Relaxed structures: Hg0.625Zn0.375S0.8125Te0.1875/Zn0.0625Cd0.625Mg0.3125S on Zn0.0625Cd0.9375S(001)

Each layer is strained to the substrate's lattice, and an alloy is one quasirandom cell.

Bulk Zn0.0625Cd0.625Mg0.3125S, strained in its (001) plane (10 Cd, 5 Mg, 16 S and 1 Zn atoms), relaxed in r2SCAN+rVV10:
32
Lattice="8.2477 0 0 0 8.2477 0 0 0 11.3117" pbc="T T T"
Cd 0.029 0.035 0.767
Cd 4.095 0.035 0.767
Cd 0.03 4.084 0.762
Cd 4.095 4.084 0.763
S 6.186 0.055 2.208
S 6.186 4.047 2.18
S 2.062 0.082 2.308
S 2.062 4.064 2.281
Mg 2.062 6.186 3.541
Zn 2.062 2.087 3.571
Mg 6.186 2.063 3.588
Cd 6.186 6.164 3.575
S 0.068 2.132 4.849
S 4.056 2.133 4.848
S 4.05 6.134 4.949
S 0.074 6.133 4.95
Cd 0.039 0.038 6.291
Cd 4.085 0.039 6.291
Mg 0.043 4.111 6.318
Mg 4.079 4.113 6.316
S 6.185 4.118 7.605
S 6.186 -0.001 7.714
S 2.062 4.049 7.716
S 2.062 0.046 7.814
Cd 6.186 2.09 9.15
Mg 2.062 2.068 9.161
Cd 2.062 6.145 9.163
Cd 6.186 6.153 9.152
S 0.057 2.062 10.55
S 4.067 2.062 10.55
S 0 6.18 10.645
S 4.124 6.18 10.645

A superlattice of the two layers (15 Cd, 15 Hg, 7 Mg, 43 S, 5 Te and 11 Zn atoms), relaxed in r2SCAN:
96
Lattice="8.2477 0 0 0 8.2477 0 0 0 34.4152" pbc="T T T"
Hg 4.056 0.074 0.529
Hg 0.241 0.001 0.723
Zn 4.07 4.141 0.754
Hg 0.038 4.184 0.869
S 6.002 4.214 2.123
S 2.238 4.211 2.216
S 2.191 8.131 2.344
Te 6.191 8.149 2.254
Zn 2.285 6.138 3.575
Hg 2.084 2.069 3.677
Hg 6.145 2.216 3.728
Zn 5.935 5.971 3.661
Te 0.006 5.987 4.915
S 4.1 6.134 5.107
S 4.108 2.05 5.244
S 0.01 2.162 5.161
Zn 4.114 4.088 6.393
Zn 4.119 8.237 6.405
Hg 8.191 8.221 6.508
Zn 0.02 3.986 6.567
S 2.115 4.025 7.645
S 6.144 4.016 7.652
S 2.228 0.028 7.778
S 5.973 0.024 7.826
Hg 2.149 6.089 9.087
Hg 5.95 6.064 9.134
Hg 2.093 2.079 9.334
Hg 6.157 2.081 9.403
Te 8.211 6.279 10.719
S 0.03 2.159 10.837
S 4.095 2.253 10.946
S 4.05 5.961 10.865
Hg 4.153 8.2 12.021
Zn 4.101 4.145 12.372
Hg 0.241 0.194 12.468
Hg 8.238 4.197 12.511
S 2.232 4.209 13.81
S 5.993 4.201 13.815
S 2.271 8.157 13.909
Te 6.158 8.191 13.914
Zn 2.253 6.161 15.145
Hg 2.11 2.069 15.269
Zn 5.994 5.99 15.312
Hg 6.117 2.219 15.466
Te 0.044 6.13 16.597
S 4.084 6.156 16.66
S 0.05 2.097 16.799
S 4.056 2.098 16.929
Cd 4.101 8.192 18.24
Cd 0.036 0.076 18.319
Cd 4.066 4.197 18.303
Cd 0.074 4.037 18.404
S 6.168 0.041 19.734
S 6.166 4.073 19.728
S 2.09 0.073 19.845
S 2.1 4.093 19.896
Zn 2.096 2.078 21.126
Mg 6.161 2.065 21.098
Mg 2.068 6.218 21.132
Cd 6.198 6.176 21.144
S 0.059 2.134 22.356
S 4.074 2.128 22.415
S 0.079 6.136 22.518
S 4.062 6.13 22.521
Cd 0.045 0.06 23.826
Mg 0.042 4.092 23.85
Cd 4.093 0.034 23.853
Mg 4.095 4.103 23.876
S 6.2 4.122 25.152
S 6.201 0.006 25.253
S 2.059 4.061 25.252
S 2.061 0.069 25.357
Mg 2.061 2.091 26.697
Cd 6.199 2.088 26.684
Cd 2.058 6.162 26.698
Cd 6.2 6.163 26.687
S 0.064 2.057 28.088
S 4.072 2.078 28.063
S 0.003 6.218 28.192
S 4.131 6.202 28.173
Cd 4.098 0.063 29.599
Cd 0.01 4.098 29.573
Cd 4.12 4.095 29.586
Cd 0.029 0.058 29.662
S 6.194 4.042 31.024
S 6.164 0.103 31.081
S 2.061 4.076 31.06
S 2.089 0.107 31.171
Mg 2.088 6.165 32.332
Zn 2.044 2.149 32.389
Cd 6.156 6.176 32.39
Mg 6.188 2.099 32.483
S 0.097 2.12 33.703
S 4.022 2.275 33.705
S 0.085 6.166 33.67
S 4.032 6.037 33.771
